Relaxed point defects in RuSiMg (P4/nmm)

Each is one defect in a periodic cell, named by the atoms that it adds and removes. Nearby atoms may have rearranged, and its site needn't be the most stable one. Unless it was free, the lattice is the bulk crystal's, which may come from another functional.

One Mg vacancy (Mg15Ru16Si16), relaxed in LDA:
47
Lattice="0 8.121 -5.8515 8.121 0 -5.8515 0 -8.121 -5.8515" pbc="T T T"
Mg 7.104 -1.017 -15.652
Mg 5.1 1.015 -13.62
Si 7.102 -5.072 -12.916
Si 3.049 -1.019 -12.916
Si 7.114 -1.007 -12.939
Si 7.114 3.037 -12.939
Ru 7.099 -3.041 -11.714
Ru 5.08 -1.022 -11.714
Ru 3.056 1.015 -11.701
Ru 7.12 1.015 -11.735
Ru 5.08 3.052 -11.714
Ru 7.099 5.071 -11.714
Si 1.015 1.015 -10.615
Si 5.076 -3.045 -10.49
Si 5.111 1.015 -10.503
Si 5.076 5.076 -10.49
Mg 3.035 -5.086 -9.814
Mg 7.104 -5.074 -9.8
Mg 3.047 -1.017 -9.8
Mg 7.116 -1.005 -9.814
Mg 3.047 3.047 -9.8
Mg 7.116 3.035 -9.814
Mg 1.015 -3.021 -7.768
Mg 5.076 -3.045 -7.772
Mg 5.051 1.015 -7.768
Mg 1.015 5.051 -7.768
Mg 5.076 5.076 -7.772
Si 3.049 -5.072 -7.064
Si 3.037 -1.007 -7.088
Si 7.102 -1.019 -7.064
Si 3.037 3.037 -7.088
Ru 3.052 -3.041 -5.863
Ru 1.015 -1.001 -5.884
Ru 5.071 -1.022 -5.863
Ru 3.031 1.015 -5.884
Ru 1.015 3.031 -5.884
Ru 5.071 3.052 -5.863
Ru 3.052 5.071 -5.863
Ru 1.015 -5.065 -5.85
Ru 7.095 1.015 -5.85
Ru 1.015 7.095 -5.85
Si 1.015 -3.01 -4.651
Si 1.015 1.015 -4.664
Si 5.04 1.015 -4.651
Si 1.015 5.04 -4.651
Mg 3.035 -1.005 -3.963
Mg 1.015 1.015 -1.92

One Ru vacancy (Mg16Ru15Si16), relaxed in LDA:
47
Lattice="0 8.121 -5.8515 8.121 0 -5.8515 0 -8.121 -5.8515" pbc="T T T"
Mg 7.079 -1.02 -15.64
Mg 5.029 1.015 -13.578
Si 7.099 -5.08 -12.921
Si 3.045 -1.02 -12.884
Si 7.113 -1.011 -12.921
Si 7.113 3.041 -12.921
Ru 7.112 -7.106 -11.698
Ru 7.106 -3.045 -11.703
Ru 1.031 -0.999 -11.703
Ru 5.06 -0.999 -11.703
Ru 7.099 1.015 -11.698
Ru 5.06 3.03 -11.703
Ru 7.106 5.076 -11.703
Si 5.072 -3.053 -10.485
Si 1.011 1.015 -10.522
Si 5.08 1.015 -10.522
Si 5.072 5.083 -10.485
Mg 3.045 -5.1 -9.791
Mg 7.079 -5.071 -9.789
Mg 3.045 -0.968 -9.828
Mg 7.132 -1.02 -9.789
Mg 3.045 2.999 -9.828
Mg 7.132 3.05 -9.789
Mg 1.01 -3.019 -7.766
Mg 5.081 -3.019 -7.766
Mg 1.039 1.015 -7.764
Mg 5.052 1.015 -7.764
Mg 1.01 5.049 -7.766
Mg 5.081 5.049 -7.766
Si 3.045 -1.011 -7.071
Si 7.099 -1.011 -7.069
Si 3.045 3.041 -7.071
Si 3.045 -5.071 -7.032
Ru 1.031 -5.091 -5.851
Ru 3.045 -3.052 -5.857
Ru 1.017 -1.013 -5.851
Ru 5.073 -1.013 -5.851
Ru 3.045 1.015 -5.851
Ru 1.017 3.043 -5.851
Ru 5.073 3.043 -5.851
Ru 3.045 5.082 -5.857
Si 1.019 -3.038 -4.634
Si 1.019 1.015 -4.632
Si 5.072 1.015 -4.632
Si 1.019 5.068 -4.634
Mg 3.045 -0.991 -3.939
Mg 1.062 1.015 -1.875

One Si vacancy (Mg16Ru16Si15), relaxed in LDA:
47
Lattice="0 8.121 -5.8515 8.121 0 -5.8515 0 -8.121 -5.8515" pbc="T T T"
Mg 7.013 -1.107 -15.639
Mg 5.031 1.015 -13.58
Si 7.12 -1.001 -12.93
Si 7.12 3.031 -12.93
Si 7.132 -5.102 -12.836
Si 3.018 -0.988 -12.836
Ru 7.102 -3.029 -11.701
Ru 5.091 -1.018 -11.701
Ru 7.12 1.015 -11.724
Ru 5.091 3.049 -11.701
Ru 7.102 5.06 -11.701
Ru 7.102 -7.106 -11.591
Ru 1.015 -1.019 -11.591
Ru 3.049 1.015 -11.591
Si 5.075 -3.045 -10.477
Si 5.12 1.015 -10.471
Si 5.075 5.076 -10.477
Mg 3.023 -5.098 -9.772
Mg 7.013 -4.983 -9.787
Mg 3.137 -1.107 -9.787
Mg 7.128 -0.992 -9.772
Mg 1.015 1.015 -9.849
Mg 7.128 3.023 -9.772
Mg 3.137 3.138 -9.787
Mg 1.015 -3.089 -7.729
Mg 5.075 -3.045 -7.743
Mg 5.119 1.015 -7.729
Mg 1.015 5.12 -7.729
Mg 5.075 5.076 -7.743
Si 3.031 -1.001 -7.078
Si 3.031 3.031 -7.078
Si 3.018 -5.102 -6.984
Si 7.132 -0.988 -6.984
Ru 1.015 -1 -5.873
Ru 3.03 1.015 -5.873
Ru 1.015 3.031 -5.873
Ru 3.048 -3.029 -5.849
Ru 5.059 -1.018 -5.849
Ru 5.059 3.049 -5.849
Ru 3.048 5.06 -5.849
Ru 1.015 -5.072 -5.74
Si 1.015 -3 -4.619
Si 1.015 1.015 -4.638
Si 5.031 1.015 -4.619
Si 1.015 5.031 -4.619
Mg 3.023 -0.992 -3.92
Mg 1.015 1.015 -1.806
